Relaxed surfaces of Hf10NiSnSb4 (I422)

Miller indices refer to the conventional cell with roughly a = 11.0 Å, c = 5.5 Å. A slab's termination, or an adsorbate's site, needn't be the most stable one. Unless it was free, the lattice is the bulk crystal's, which may come from another functional.

A (101) slab (30 Hf, 3 Ni, 12 Sb and 3 Sn atoms), relaxed in r2SCAN with the first 16 atoms held:
48
Lattice="8.2292 0 0 0.9322 8.1762 0 0 0 29.0831" pbc="T T F"
Hf 8.614 3.528 12.444
Sb 5.979 7.748 12.925
Hf 3.548 2.055 13.141
Sn 0.932 0.832 13.349
Hf 5.513 4.92 13.349
Hf 8.582 6.547 13.556
Sb 2.65 4.777 13.773
Hf 6.545 1.681 14.254
Hf 3.516 7.298 15.002
Sb 7.444 4.231 15.397
Hf 1.479 2.432 15.699
Ni 0 0 15.821
Hf 4.581 4.088 15.821
Hf 6.578 6.982 15.942
Sb 4.115 1.26 16.245
Hf 1.512 5.51 16.639
Hf 2.131 5.27 7.895
Sn 2.769 2.51 8.021
Sb 6.835 1.233 8.054
Hf 7.664 6.551 8.335
Hf 5.394 3.738 8.502
Sb 4.585 6.541 8.66
Hf 1.261 0.135 8.793
Hf 8.4 3.452 9.308
Hf 4.372 0.91 9.917
Sb 1.074 5.908 10.601
Hf 3.294 4.016 10.709
Hf 6.441 5.754 10.813
Ni 1.861 1.597 10.853
Hf 7.429 0.467 11.006
Sb 5.954 2.919 11.364
Hf 3.424 7.17 11.675
Hf 6.728 1.851 17.405
Sb 4.13 6.126 17.825
Hf 1.72 0.428 18.133
Sn 8.256 7.343 18.26
Hf 3.643 3.268 18.38
Hf 6.69 4.865 18.427
Sb 0.776 3.141 18.638
Hf 4.705 0.091 19.311
Hf 1.772 5.598 19.931
Hf 7.868 0.824 20.508
Ni 7.271 6.309 20.495
Sb 5.505 2.601 20.596
Hf 4.829 5.463 20.747
Hf 2.395 2.626 20.923
Sb 3.202 7.902 21.175
Hf 7.91 4.075 21.378

A (110) slab (20 Hf, 2 Ni, 8 Sb and 2 Sn atoms), relaxed in r2SCAN with the first 11 atoms held:
32
Lattice="5.5395 0 0 2.7697 7.7491 0 0 0 28.8897" pbc="T T F"
Hf 4.106 2.266 12.468
Hf 4.203 5.483 12.468
Sb 1.385 3.875 12.704
Hf 1.433 1.093 13.641
Hf 6.876 6.656 13.641
Sb 4.155 1.329 15.249
Hf 2.77 3.875 15.249
Hf 5.539 3.875 15.249
Sb 4.155 6.42 15.249
Hf 1.337 1.093 16.858
Hf 6.973 6.656 16.858
Sb 1.375 1.322 7.422
Sb 6.934 6.427 7.422
Hf 2.74 3.874 7.714
Hf 5.569 3.875 7.714
Hf 4.114 1.143 8.954
Hf 4.195 6.606 8.954
Sb 4.155 3.875 10.127
Hf 1.476 2.252 10.282
Hf 6.833 5.497 10.282
Sn 0 0 11.301
Ni 2.77 0 11.292
Sb 1.385 3.875 17.838
Hf 4.204 2.318 18.069
Hf 4.105 5.431 18.069
Sn 2.77 0 19.002
Ni 0 0 19.084
Hf 1.3 2.166 20.253
Hf 7.009 5.584 20.253
Sb 4.155 3.875 20.744
Hf 4.207 0.732 21.304
Hf 4.103 7.017 21.304

A (001) slab (40 Hf, 4 Ni, 16 Sb and 4 Sn atoms), relaxed in r2SCAN with the first 28 atoms held:
64
Lattice="10.9588 0 0 0 10.9588 0 0 0 26.079" pbc="T T F"
Hf 4.65 3.104 11.606
Hf 7.855 4.65 11.606
Hf 3.104 6.309 11.606
Hf 6.309 7.855 11.606
Hf 2.375 0.829 11.703
Sb 7.279 1.8 11.655
Hf 10.129 2.375 11.703
Sb 1.8 3.68 11.655
Sb 9.159 7.279 11.655
Hf 0.829 8.583 11.703
Sb 3.68 9.159 11.655
Hf 8.583 10.129 11.703
Ni 0 0 13.039
Hf 5.479 0 13.039
Hf 0 5.479 13.039
Sn 5.479 5.479 13.039
Hf 8.583 0.829 14.376
Sb 3.68 1.8 14.424
Hf 0.829 2.375 14.376
Sb 9.159 3.68 14.424
Sb 1.8 7.279 14.424
Hf 10.129 8.583 14.376
Sb 7.279 9.159 14.424
Hf 2.375 10.129 14.376
Hf 6.309 3.104 14.473
Hf 3.104 4.65 14.473
Hf 7.855 6.309 14.473
Hf 4.65 7.855 14.473
Hf 5.479 0 7.547
Hf 0 5.479 7.547
Sb 3.626 1.891 8.679
Sb 9.068 3.626 8.679
Sb 1.891 7.333 8.679
Sb 7.333 9.068 8.679
Hf 8.319 0.814 9.02
Hf 0.814 2.64 9.02
Hf 10.145 8.319 9.02
Hf 2.64 10.145 9.02
Hf 6.233 3.133 9.105
Hf 3.133 4.726 9.105
Hf 7.826 6.233 9.105
Hf 4.726 7.826 9.105
Sn 0 0 10.017
Hf 5.479 0 10.224
Hf 0 5.479 10.224
Ni 5.479 5.479 10.208
Sn 0 0 15.636
Ni 5.479 5.479 15.815
Hf 5.479 0 16.036
Hf 0 5.479 16.036
Hf 2.314 0.786 17.077
Hf 10.172 2.314 17.077
Hf 4.676 3.178 17.063
Hf 7.781 4.676 17.063
Hf 3.178 6.282 17.063
Hf 6.282 7.781 17.063
Hf 0.786 8.645 17.077
Hf 8.645 10.172 17.077
Sb 7.292 1.806 17.28
Sb 1.806 3.667 17.28
Sb 9.153 7.292 17.28
Sb 3.667 9.153 17.28
Ni 0 0 18.248
Sn 5.479 5.479 18.609

A (211) slab (30 Hf, 3 Ni, 12 Sb and 3 Sn atoms), relaxed in r2SCAN with the first 19 atoms held:
48
Lattice="8.2292 0 0 -2.7967 11.0123 0 0 0 25.6969" pbc="T T F"
Sb 5.579 5.188 10.856
Ni 0 0 11.171
Hf 2.716 5.506 11.171
Hf 4.853 8.262 11.636
Hf -0.213 9.891 11.598
Hf 1.684 2.205 11.816
Hf 2.849 10.595 12.296
Hf 4.681 3.039 12.642
Hf -0.385 4.668 12.604
Sn 7.297 1.853 13.006
Hf 1.784 7.359 13.006
Sb -1.079 7.677 13.321
Sb 2.25 4.642 13.897
Hf 4.885 5.934 13.858
Hf -2.217 10.573 13.925
Sb 3.182 0.918 13.95
Sb 3.715 8.895 14.526
Ni 6.365 3.706 14.841
Hf 0.852 9.212 14.841
Hf 4.769 1.384 7.643
Ni -0.787 7.133 7.899
Hf 6.588 4.697 8.088
Hf 1.618 6.325 8.082
Hf 0.803 9.612 8.297
Hf 4.613 6.872 8.731
Hf 1.591 1.08 8.904
Hf 3.793 3.695 9.132
Sn -1.922 9.255 9.114
Hf 3.708 10.439 9.158
Sb 0.815 3.946 9.599
Hf 6.692 2.28 10.092
Sb 4.086 1.013 10.334
Hf -0.365 6.926 10.304
Sb 2.261 8.24 10.33
Hf 0.781 2.55 15.177
Hf 5.77 0.94 15.258
Hf -0.198 5.959 15.548
Hf 3.867 3.434 16.056
Hf 6.059 8.467 16.213
Hf 2.762 6.723 16.256
Hf 2.757 0.165 16.772
Sb -0.078 0.328 16.917
Sn 5.434 5.739 16.925
Hf 6.906 3.266 17.236
Hf 2.883 9.769 17.295
Sb 1.388 4.34 17.494
Sb 0.431 8.267 17.576
Sb 4.779 1.526 18.149

A (112) slab (40 Hf, 4 Ni, 16 Sb and 4 Sn atoms), relaxed in r2SCAN with the first 23 atoms held:
64
Lattice="8.2292 0 0 0 15.4981 0 0 0 25.3416" pbc="T T F"
Hf 3.648 3.875 10.825
Hf 3.648 11.624 10.825
Hf 0.58 13.232 11.148
Hf 0.547 10.015 11.239
Sb 0.786 3.875 11.273
Hf 1.684 1.093 11.543
Hf 1.651 6.656 11.634
Sn 7.297 0 12.129
Ni 7.297 7.749 12.129
Sb 3.182 9.078 12.129
Sb 3.182 14.169 12.129
Hf 4.713 6.656 12.625
Hf 4.681 1.093 12.716
Sb 5.579 3.875 12.986
Hf 5.818 10.015 13.02
Hf 5.785 13.232 13.111
Hf 2.716 3.875 13.433
Hf 2.716 11.624 13.433
Hf 7.844 2.266 13.847
Hf 7.877 5.483 13.756
Sb 8.083 11.624 13.881
Hf 0.752 8.842 14.151
Hf 0.719 14.405 14.242
Sb 7.342 3.764 7.745
Hf 6.599 0.867 7.914
Hf 4.515 3.896 8.203
Hf 7.593 10.34 8.235
Hf 4.927 11.918 8.202
Hf 7.656 13.359 8.234
Sb 1.899 11.74 8.381
Hf 1.427 2.261 8.749
Hf 1.527 5.281 8.756
Sn 0.044 7.743 9.234
Hf 2.658 9.051 9.173
Hf 2.467 14.478 9.166
Sb 4.108 6.5 9.441
Ni 0.026 0.074 9.506
Sb 4.086 1.337 9.471
Hf 5.53 14.393 10.077
Hf 5.673 8.906 10.156
Hf 6.742 5.529 10.38
Hf 6.669 2.334 10.452
Sb 6.483 11.678 10.576
Sb 2.288 6.447 14.61
Sn 6.37 7.72 14.657
Ni 6.374 0.008 14.76
Sb 2.225 1.371 14.763
Hf 3.728 14.397 15.32
Hf 3.756 8.874 15.369
Hf 4.882 2.223 15.603
Hf 4.817 5.397 15.659
Sb 4.614 11.634 15.669
Hf 1.871 4.121 16.222
Hf 1.578 11.597 16.163
Hf 6.929 9.952 16.308
Hf 6.903 13.327 16.29
Sb 7.206 3.802 16.505
Hf 7.96 0.905 16.577
Hf 8.043 6.605 16.716
Ni 5.297 7.541 17.015
Sb 1.294 9.044 17.328
Sb 1.351 14.152 17.262
Sn 5.374 0.011 17.403
Hf 2.968 6.675 17.585

A (411) slab (50 Hf, 5 Ni, 20 Sb and 5 Sn atoms), relaxed in r2SCAN with the first 24 atoms held:
80
Lattice="11.3618 0 0 1.2339 12.2172 0 0 0 25.9816" pbc="T T F"
Sb 10.966 8.453 11.002
Hf 2.643 4.648 11.173
Sn 3.259 10.757 11.173
Hf 7.808 9.179 11.293
Hf 6.743 1.628 12.293
Ni 0 0 12.371
Hf 0.617 6.109 12.371
Sb 3.655 2.304 12.541
Hf 10.073 10.947 12.743
Hf 5.053 9.182 12.812
Hf 9.034 4.272 12.944
Sb 3.366 6.817 12.952
Sb 7.204 6.86 12.987
Hf 1.466 9.457 13.037
Hf 5.588 4.445 13.086
Hf 0.568 2.679 13.155
Sb 6.915 11.374 13.398
Sn 9.336 1.46 13.569
Hf 9.953 7.569 13.569
Hf 3.757 12.1 13.689
Hf 2.691 4.549 14.689
Ni 7.311 2.921 14.767
Hf 7.928 9.029 14.767
Sb 10.966 5.224 14.938
Hf 10.006 11.974 7.644
Sb 1.534 8.993 7.712
Sb 4.111 1.145 8.022
Ni 9.31 6.21 8.006
Hf 4.442 8.308 7.971
Sb 11.353 1.022 8.076
Hf 9.636 3.687 8.224
Hf 6.807 5.035 8.155
Hf 7.043 10.836 8.166
Hf 1.79 3.323 8.348
Sn 7.283 7.927 8.386
Hf 9.936 9.051 8.394
Hf 3.543 11.154 8.399
Sb 3.648 5.549 8.5
Hf 6.935 1.762 8.686
Hf 11.91 6.205 8.795
Hf 4.763 3.21 9.988
Ni 5.268 9.394 9.999
Hf 11.992 10.935 9.974
Sb 8.911 11.63 10.217
Hf 9.045 6.313 10.386
Hf 2.643 8.013 10.372
Hf 1.695 1.339 10.546
Hf 9.641 1.536 10.64
Sb 7.498 3.854 10.608
Sb 11.228 3.972 10.63
Hf 5.554 6.612 10.577
Hf 5.853 12.021 10.733
Hf 4.766 1.68 15.159
Hf 12.36 12.083 15.249
Sb 10.735 9.69 15.328
Hf 5.021 7.265 15.351
Sb 3.153 9.806 15.353
Hf 7.517 0.165 15.464
Hf 1.525 7.385 15.521
Hf 7.925 5.683 15.614
Sb 1.625 2.063 15.721
Sn 5.291 4.418 15.947
Hf 9.888 2.808 16.044
Hf 5.898 10.516 16.003
Ni 3.065 5.729 17.001
Hf 10.131 7.469 17.145
Hf 3.697 11.979 17.234
Hf 7.111 2.779 17.392
Sb 7.002 8.054 17.466
Hf 0.744 4.728 17.57
Hf 8.88 10.29 17.599
Hf 1.072 10.109 17.667
Sb 5.345 0.476 17.847
Sb 9.35 0.462 17.793
Hf 3.414 2.986 17.788
Hf 3.957 8.771 17.893
Sb 9.11 4.745 18.244
Hf 0.553 1.736 18.316
Hf 5.021 5.973 18.321
Sn 1.541 7.315 18.624

A (111) slab (50 Hf, 5 Ni, 20 Sb and 5 Sn atoms), relaxed in r2SCAN with the first 28 atoms held:
80
Lattice="12.2793 0 0 -2.499 12.0223 0 0 0 25.6697" pbc="T T F"
Hf 4.623 3.308 10.814
Sb 9.62 0.45 11.41
Sb 3.909 8.523 11.41
Hf -1.343 8.161 12.006
Hf 8.863 5.701 12.085
Sb 5.158 0.798 12.183
Hf 3.417 5.801 12.306
Hf -0.137 1.521 12.385
Hf 0 4.995 12.537
Ni 6.14 4.995 12.537
Sn -1.249 11.006 12.537
Hf 4.89 11.006 12.537
Hf 1.517 10.165 12.689
Hf 7.483 2.493 12.767
Sb 2.231 3.18 12.89
Hf 6.277 7.804 12.988
Hf 8.263 10.335 13.067
Sb 10.048 3.528 13.663
Sb 0.982 7.477 13.663
Hf 2.723 0.706 14.338
Hf 4.797 3.166 14.26
Sb 8.799 7.826 14.436
Hf 9.556 0.806 14.559
Hf 3.503 8.549 14.638
Ni 0 0 14.79
Hf 6.14 0 14.79
Hf -1.249 6.011 14.79
Sn 4.89 6.011 14.79
Sn 1.265 8.93 7.624
Sb 5.132 10.808 7.612
Hf 11.2 3.775 7.779
Hf 1.008 5.994 7.827
Hf 2.33 3.006 7.903
Hf 6.18 3.689 7.932
Hf 7.724 8.817 8.053
Hf -0.363 11.287 8.216
Hf 9.777 0.595 8.322
Sb 4.539 1.211 8.288
Ni 8.704 2.954 8.296
Hf 3.991 8.248 8.402
Hf 8.758 5.821 8.49
Hf -1.483 8.299 8.614
Sb 3.659 5.375 8.912
Sb 0.195 1.481 9.135
Hf 7.187 1.148 9.734
Hf 2.675 10.658 9.715
Sb -1.029 5.813 10.004
Hf 6.081 6.587 10.018
Hf 9.43 10.759 10.035
Hf 6.211 9.927 10.188
Hf 1.291 4.037 10.252
Ni 0.02 10.053 10.301
Sn 7.388 4.024 10.385
Hf 1.315 7.574 10.419
Hf 10.138 3.163 10.526
Hf 2.595 0.849 10.727
Sb 8.401 8.152 10.717
Hf 7.649 5.187 14.932
Hf -1.161 9.478 14.993
Sb 5.901 10.165 15.078
Hf 0.092 2.835 15.342
Hf 2.096 5.335 15.43
Sb 7.122 2.496 15.878
Sb 1.389 10.558 15.897
Hf 8.427 10.284 16.5
Hf 6.33 7.742 16.65
Sb 2.683 2.746 16.764
Hf 9.618 3.692 16.76
Ni 3.468 7.244 16.783
Hf 0.839 7.82 16.828
Hf 1.339 0.078 16.924
Hf 4.943 1.008 17.083
Hf 5.061 4.418 17.093
Hf 9.626 7.124 17.145
Hf 8.146 0.18 17.26
Sn 10.917 1.131 17.347
Hf 3.839 9.785 17.308
Sb -0.278 5.213 17.418
Sb 7.53 5.485 18.091
Sb -1.454 9.479 18.078

A (321) slab (40 Hf, 4 Ni, 16 Sb and 4 Sn atoms), relaxed in r2SCAN with the first 30 atoms held:
64
Lattice="8.2292 0 0 3.568 15.1693 0 0 0 24.7056" pbc="T T F"
Hf 3.648 3.1 10.354
Ni 5.432 10.685 10.354
Hf 7.116 12.981 10.447
Hf 7.877 6.441 10.469
Hf 1.479 0.392 10.616
Sb 9.015 3.485 10.583
Hf 8.016 9.7 11.041
Hf 10.113 13.99 11.047
Hf 6.75 1.923 11.526
Sb 5.579 4.958 11.458
Hf 4.853 8.129 11.472
Hf 2.849 10.553 11.547
Hf 2.716 5.343 11.687
Sn 4.5 12.927 11.687
Sb 4.115 0.679 11.876
Sb 8.615 12.248 12.829
Ni 0 0 13.019
Hf 1.784 7.585 13.019
Hf 1.684 2.296 13.112
Hf 6.012 10.926 13.133
Sb 7.15 7.969 13.248
Hf 7.844 4.876 13.281
Hf 4.681 3.305 13.711
Hf 6.152 14.185 13.705
Sb 3.715 9.442 14.123
Hf 2.988 12.613 14.136
Hf 4.885 6.408 14.191
Hf 9.214 15.037 14.212
Sn 7.297 2.242 14.351
Hf 9.081 9.827 14.351
Sb 9.537 10.598 6.499
Sb 4.078 3.474 7.438
Sb 6.279 14.179 7.817
Hf 8.786 8.347 8.031
Hf 1.692 1.948 8.076
Ni 7.366 6.047 8.121
Hf 6.685 11.161 8.128
Hf 1.572 5.085 8.345
Hf 3.518 9.81 8.542
Sb 7.445 0.502 8.729
Hf 6.782 3.605 8.719
Sn 6.087 8.415 8.786
Hf 4.016 12.723 8.904
Hf 4.648 0.679 9.035
Hf 4.619 5.941 8.962
Hf 9.451 11.903 9.012
Sb 2.306 7.715 10.15
Sb 2.21 5.12 14.496
Hf 0.527 0.201 15.727
Ni 6.09 4.413 15.715
Hf 8.16 6.897 15.724
Hf 8.201 12.047 15.766
Hf 6.074 9.36 15.902
Sb 5.366 12.477 16.011
Hf 8.493 3.899 16.333
Hf 2.927 7.758 16.305
Hf 7.183 14.865 16.368
Hf 5.657 1.962 16.645
Hf 2.947 10.878 16.609
Hf 3.797 4.701 16.745
Sb 10.004 14.004 16.898
Sb 2.486 2.143 17.046
Sn 5.658 6.755 17.223
Sb 8.747 9.436 17.273

A (110) slab (40 Hf, 4 Ni, 16 Sb and 4 Sn atoms), relaxed in r2SCAN:
64
Lattice="5.5395 0 0 0 15.4981 0 0 0 30.4981" pbc="T T F"
Sb 4.158 9.018 7.457
Sb 4.151 14.229 7.457
Hf 2.803 11.621 7.778
Hf 5.506 11.626 7.778
Hf 1.332 8.848 9.005
Hf 1.438 14.399 9.005
Hf 4.136 0.943 9.258
Hf 4.173 6.806 9.258
Sb 4.155 3.875 9.683
Sb 1.385 11.624 10.207
Hf 1.507 2.108 10.28
Hf 1.263 5.641 10.28
Hf 4.225 10.031 10.323
Hf 4.085 13.217 10.323
Ni 5.517 7.761 11.336
Ni 2.793 15.487 11.336
Sn 2.695 7.847 11.429
Sn 0.075 15.4 11.429
Hf 4.171 2.293 12.325
Hf 4.138 5.456 12.325
Sb 1.385 3.875 12.592
Hf 1.317 10.05 12.605
Hf 1.453 13.197 12.605
Sb 4.155 11.624 12.781
Hf 1.479 1.083 13.635
Hf 1.291 6.666 13.635
Hf 4.181 8.875 13.682
Hf 4.128 14.372 13.682
Hf 0.003 3.893 15.15
Hf 2.767 3.856 15.15
Sb 4.202 1.331 15.153
Sb 4.107 6.418 15.153
Sb 1.337 9.08 15.346
Hf 2.772 11.605 15.349
Hf 5.537 11.642 15.349
Sb 1.432 14.167 15.346
Hf 1.358 1.126 16.816
Hf 1.411 6.623 16.816
Hf 4.061 8.833 16.863
Hf 4.249 14.415 16.863
Sb 1.385 3.875 17.717
Hf 4.222 2.301 17.894
Hf 4.087 5.448 17.894
Sb 4.155 11.624 17.906
Hf 1.368 10.042 18.173
Hf 1.401 13.205 18.173
Sn 2.845 0.098 19.069
Sn 5.465 7.651 19.069
Ni 0.023 0.012 19.163
Ni 2.747 7.738 19.163
Hf 1.315 2.282 20.175
Hf 1.455 5.468 20.175
Hf 4.033 9.857 20.218
Hf 4.276 13.39 20.218
Sb 4.155 3.875 20.291
Sb 1.385 11.624 20.816
Hf 1.403 8.692 21.24
Hf 1.367 14.555 21.24
Hf 4.208 1.099 21.493
Hf 4.101 6.65 21.493
Hf 0.033 3.877 22.721
Hf 2.737 3.872 22.721
Sb 1.381 1.269 23.041
Sb 1.388 6.48 23.041
